Relaxed point defects in Ta4SiC2 (Cmcm)

Each is one defect in a periodic cell, named by the atoms that it adds and removes. Nearby atoms may have rearranged, and its site needn't be the most stable one. Unless it was free, the lattice is the bulk crystal's, which may come from another functional.

Cr in place of one Ta atom (C20CrSi10Ta39), relaxed in PBEsol:
70
Lattice="-8.1641 -5.1724 0 16.3283 0 0 0 0 10.979" pbc="T T T"
Ta 8.164 -5.139 0.012
Ta -1.636 -5.132 0.061
Ta 1.636 -5.132 0.061
C -1.644 -1.382 0.68
C 1.644 -1.382 0.68
C 4.9 -1.39 0.674
C 8.164 -1.39 0.692
C 11.428 -1.39 0.674
Ta -3.272 -2.745 1.209
Ta 0 -2.718 1.218
Ta 3.272 -2.745 1.209
Ta 6.531 -2.749 1.207
Ta 9.797 -2.749 1.207
Si -4.899 -4.053 2.748
Si -1.621 -4.069 2.725
Si 1.621 -4.069 2.725
Si 4.899 -4.053 2.748
Si 8.164 -4.047 2.742
Ta 1.634 -0.775 2.753
Ta 4.9 -0.784 2.76
Ta 8.164 -0.818 2.788
Ta 11.428 -0.784 2.76
Ta 14.695 -0.775 2.753
Ta -3.261 -2.786 4.276
Ta 0 -2.774 4.288
Ta 3.261 -2.786 4.276
Ta 6.531 -2.774 4.307
Ta 9.797 -2.774 4.307
C -1.632 -1.416 4.808
C 1.632 -1.416 4.808
C 4.892 -1.425 4.822
C 11.436 -1.425 4.822
C 8.164 -1.467 4.899
Ta 8.164 -5.157 5.507
Ta 3.27 -0.016 5.491
Ta 6.56 -0.037 5.533
Ta 9.768 -0.037 5.533
Ta 13.058 -0.016 5.491
C -3.249 -3.789 6.182
C 0 -3.783 6.192
C 3.249 -3.789 6.182
C 6.524 -3.761 6.18
C 9.805 -3.761 6.18
Cr 8.164 -2.594 6.577
Ta -1.631 -2.417 6.695
Ta 1.631 -2.417 6.695
Ta 4.864 -2.43 6.709
Ta 11.464 -2.43 6.709
Si 6.662 -1.191 8.068
Si 9.667 -1.191 8.068
Ta -3.212 -4.44 8.247
Ta 3.212 -4.44 8.247
Ta -6.554 -4.345 8.225
Ta 6.554 -4.345 8.225
Si 0 -1.102 8.215
Si 3.251 -1.085 8.219
Si 13.077 -1.085 8.219
Ta 0 -4.338 8.286
Ta 4.917 -2.374 9.736
Ta 11.411 -2.374 9.736
Ta -1.637 -2.391 9.768
Ta 1.637 -2.391 9.768
Ta 8.164 -2.384 9.757
C -3.276 -3.736 10.287
C 0 -3.738 10.337
C 3.276 -3.736 10.287
C 6.528 -3.736 10.295
C 9.8 -3.736 10.295
Ta -4.891 -5.153 10.965
Ta 4.891 -5.153 10.965

Cr in place of one Si atom (C20CrSi9Ta40), relaxed in PBEsol:
70
Lattice="-8.1641 -5.1724 0 16.3283 0 0 0 0 10.979" pbc="T T T"
Ta 3.254 -0.003 0.008
Ta 13.074 -0.003 0.008
C -1.63 -1.42 0.681
C 1.63 -1.42 0.681
C 4.894 -1.405 0.687
C 8.164 -1.388 0.657
C 11.434 -1.405 0.687
Ta -3.278 -2.767 1.217
Ta 0 -2.782 1.201
Ta 3.278 -2.767 1.217
Ta 6.569 -2.753 1.209
Ta 9.76 -2.753 1.209
Si -4.959 -4.08 2.745
Si -1.634 -4.054 2.745
Si 1.634 -4.054 2.745
Si 4.959 -4.08 2.745
Cr 8.164 -4.035 2.745
Ta 1.558 -0.787 2.745
Ta 4.888 -0.768 2.745
Ta 8.164 -0.778 2.745
Ta 11.44 -0.768 2.745
Ta 14.77 -0.787 2.745
Ta -3.278 -2.767 4.273
Ta 0 -2.782 4.288
Ta 3.278 -2.767 4.273
Ta 6.569 -2.753 4.281
Ta 9.76 -2.753 4.281
C -1.63 -1.42 4.808
C 1.63 -1.42 4.808
C 4.894 -1.405 4.803
C 8.164 -1.388 4.833
C 11.434 -1.405 4.803
Ta -1.638 -5.172 5.503
Ta 1.638 -5.172 5.503
Ta 0 -0.015 5.532
Ta 3.254 -0.003 5.481
Ta 13.074 -0.003 5.481
C -3.277 -3.765 6.165
C 0 -3.768 6.179
C 3.277 -3.765 6.165
C 6.533 -3.762 6.168
C 9.795 -3.762 6.168
Ta -1.636 -2.414 6.704
Ta 1.636 -2.414 6.704
Ta 4.9 -2.404 6.7
Ta 8.164 -2.406 6.714
Ta 11.428 -2.404 6.7
Ta -6.531 -4.394 8.234
Ta -3.275 -4.382 8.234
Ta 0 -4.386 8.234
Ta 3.275 -4.382 8.234
Ta 6.531 -4.394 8.234
Si 0 -1.118 8.234
Si 3.265 -1.116 8.234
Si 6.525 -1.101 8.234
Si 9.803 -1.101 8.234
Si 13.063 -1.116 8.234
Ta -1.636 -2.414 9.764
Ta 1.636 -2.414 9.764
Ta 4.9 -2.404 9.769
Ta 8.164 -2.406 9.754
Ta 11.428 -2.404 9.769
C -3.277 -3.765 10.303
C 0 -3.768 10.29
C 3.277 -3.765 10.303
C 6.533 -3.762 10.3
C 9.795 -3.762 10.3
Ta 0 -0.015 10.936
Ta -1.638 -5.172 10.966
Ta 1.638 -5.172 10.966

Cr in place of one C atom (C19CrSi10Ta40), relaxed in PBEsol:
70
Lattice="-8.1641 -5.1724 0 16.3283 0 0 0 0 10.979" pbc="T T T"
Ta 8.164 -5.152 0.023
Ta -4.987 -5.144 0.049
Ta 4.987 -5.144 0.049
C -1.603 -1.423 0.701
C 1.603 -1.423 0.701
C 4.825 -1.388 0.675
C 11.503 -1.388 0.675
Cr 8.164 -0.712 0.67
Ta -3.261 -2.765 1.204
Ta 0 -2.831 1.186
Ta 3.261 -2.765 1.204
Ta 6.546 -2.655 1.204
Ta 9.782 -2.655 1.204
Si -4.934 -4.061 2.68
Si -1.63 -4.092 2.721
Si 1.63 -4.092 2.721
Si 4.934 -4.061 2.68
Si 8.164 -4.034 2.705
Ta 1.61 -0.804 2.764
Ta 4.89 -0.783 2.753
Ta 11.439 -0.783 2.753
Ta 14.718 -0.804 2.764
Ta 8.164 -0.801 3.03
Ta -3.278 -2.782 4.262
Ta 0 -2.812 4.291
Ta 3.278 -2.782 4.262
Ta 6.531 -2.814 4.304
Ta 9.797 -2.814 4.304
C -1.634 -1.449 4.811
C 1.634 -1.449 4.811
C 4.896 -1.435 4.808
C 11.432 -1.435 4.808
C 8.164 -1.48 4.96
Ta 0 -0.052 5.507
Ta 3.254 -0.033 5.51
Ta 13.074 -0.033 5.51
Ta 6.509 -0.037 5.555
Ta 9.819 -0.037 5.555
C -3.277 -3.782 6.141
C 3.277 -3.782 6.141
C 0 -3.791 6.194
C 6.534 -3.81 6.194
C 9.794 -3.81 6.194
Ta -1.639 -2.439 6.696
Ta 1.639 -2.439 6.696
Ta 4.906 -2.433 6.696
Ta 11.422 -2.433 6.696
Ta 8.164 -2.485 6.762
Ta -3.314 -4.375 8.197
Ta 3.314 -4.375 8.197
Si 0 -1.155 8.233
Si 3.259 -1.137 8.204
Si 6.506 -1.088 8.202
Si 9.822 -1.088 8.202
Si 13.069 -1.137 8.204
Ta -6.536 -4.428 8.257
Ta 0 -4.402 8.268
Ta 6.536 -4.428 8.257
Ta 4.916 -2.398 9.739
Ta 11.412 -2.398 9.739
Ta -1.633 -2.4 9.763
Ta 1.633 -2.4 9.763
Ta 8.164 -2.36 9.767
C -3.372 -3.695 10.254
C 3.372 -3.695 10.254
C 6.551 -3.732 10.308
C 9.778 -3.732 10.308
C 0 -3.919 10.361
Ta -1.988 -5.144 10.755
Ta 1.988 -5.144 10.755
